Relaxed structures: P4/mmm CoPt(101) on Fd-3m LaNi2(111)

2 cells of CoPt(101) on 1 of LaNi2(111), with [11-1] along [10-1]; the film is strained by −2.6% and −3.7% in the plane and +3.5% along its normal. The learned potential PET-MAD placed the film on the substrate, for up to three pairs of terminations. DFT then relaxed up to 6 Å on each side of the interface, with the rest of the substrate held and the rest of the film rigid, and the same atoms of each slab alone.

The interface (12 Co, 6 La, 12 Ni and 12 Pt atoms), relaxed in r2SCAN+rVV10:
42
Lattice="5.1454 0 0 -2.5727 4.4561 0 0 0 38.4" pbc="T T F"
La 0.014 0.01 6.65
Ni -1.26 2.237 8.175
Ni 1.276 2.239 8.175
Ni 0.013 4.435 8.177
La -2.566 4.451 9.759
Ni 0.005 2.968 10.268
La 2.575 1.481 10.773
Ni 0 1.485 12.336
Ni -1.286 3.713 12.336
Ni 1.286 3.713 12.336
La 2.573 1.488 13.93
Ni 5.139 0.007 14.386
La -0.013 2.981 15.022
Ni 1.252 0.737 16.455
Ni 3.882 0.735 16.457
Ni 2.566 3.012 16.454
Ni 2.562 1.5 18.341
La -0.028 2.995 18.286
Pt 1.221 0.791 20.414
Pt 2.509 3.022 20.412
Co 3.784 0.798 20.562
Co -0.095 3.039 20.875
Co 2.532 1.522 22.653
Co -1.361 3.77 22.775
Pt -0.03 1.507 22.864
Pt 1.264 3.749 22.864
Pt 2.438 0.093 24.989
Pt 3.723 2.319 24.989
Co 5.004 0.096 25.09
Co 1.148 2.321 25.062
Pt 1.177 0.82 27.227
Co 3.749 0.82 27.227
Co -0.11 3.048 27.227
Pt 2.463 3.048 27.227
Pt -0.141 1.581 29.47
Co 2.432 1.581 29.47
Co -1.427 3.809 29.47
Pt 1.145 3.809 29.47
Pt 2.401 0.113 31.713
Co 4.973 0.113 31.713
Co 1.114 2.341 31.713
Pt 3.687 2.341 31.713

The strained slab of P4/mmm CoPt(101) alone (12 Co and 12 Pt atoms), relaxed in r2SCAN+rVV10:
24
Lattice="5.1454 0 0 -2.5727 4.4561 0 0 0 25.6" pbc="T T F"
Pt 1.231 0.785 7.268
Pt 2.517 3.012 7.268
Co 3.774 0.801 7.359
Co -0.089 3.032 7.382
Co -1.389 3.782 9.444
Pt -0.095 1.547 9.533
Co 2.467 1.556 9.457
Pt 1.194 3.779 9.533
Pt 2.435 0.088 11.702
Co 5.005 0.091 11.735
Co 1.15 2.316 11.725
Pt 3.722 2.318 11.702
Pt 1.137 0.839 13.922
Co 3.709 0.839 13.922
Co -0.15 3.067 13.922
Pt 2.423 3.067 13.922
Pt -0.181 1.599 16.165
Co 2.392 1.599 16.165
Co -1.467 3.827 16.165
Pt 1.105 3.827 16.165
Pt 2.361 0.132 18.408
Co 4.934 0.132 18.408
Co 1.074 2.36 18.408
Pt 3.647 2.36 18.408

The interface (12 Co, 6 La, 12 Ni and 12 Pt atoms), relaxed in r2SCAN+rVV10:
42
Lattice="5.1454 0 0 -2.5727 4.4561 0 0 0 40.32" pbc="T T F"
La 2.577 1.48 7.407
Ni 0.01 2.978 7.484
Ni 0.005 1.422 9.24
Ni -1.337 3.738 9.243
Ni 1.344 3.739 9.245
La 2.579 1.477 10.699
Ni -2.568 4.452 11.333
La 0.004 2.964 11.784
Ni 1.286 0.743 13.365
Ni 3.859 0.743 13.365
Ni 2.573 2.971 13.365
La 0.013 2.973 14.92
Ni 2.593 1.486 15.432
La 0.016 0.005 16.098
Ni 2.616 0.023 17.475
Ni -1.257 2.239 17.468
Ni 1.335 2.243 17.456
La 0.112 0.076 19.408
Pt 2.547 0.285 21.538
Pt -1.329 2.513 21.577
Co 1.212 2.522 21.834
Co -0.057 0.325 21.966
Co -0.029 3.275 23.828
Co 3.815 1.054 23.904
Pt 1.287 1.028 24.006
Pt 2.566 3.255 23.997
Pt -0.104 1.833 26.127
Pt 1.181 4.059 26.123
Co 2.464 1.836 26.232
Co -1.393 4.06 26.216
Co -0.07 0.329 28.366
Pt 2.503 0.329 28.366
Pt -1.356 2.557 28.366
Co 1.216 2.557 28.366
Pt 1.185 1.09 30.609
Co 3.758 1.09 30.609
Co -0.101 3.318 30.609
Pt 2.472 3.318 30.609
Pt -0.132 1.85 32.852
Co 2.441 1.85 32.852
Co -1.418 4.079 32.852
Pt 1.154 4.079 32.852
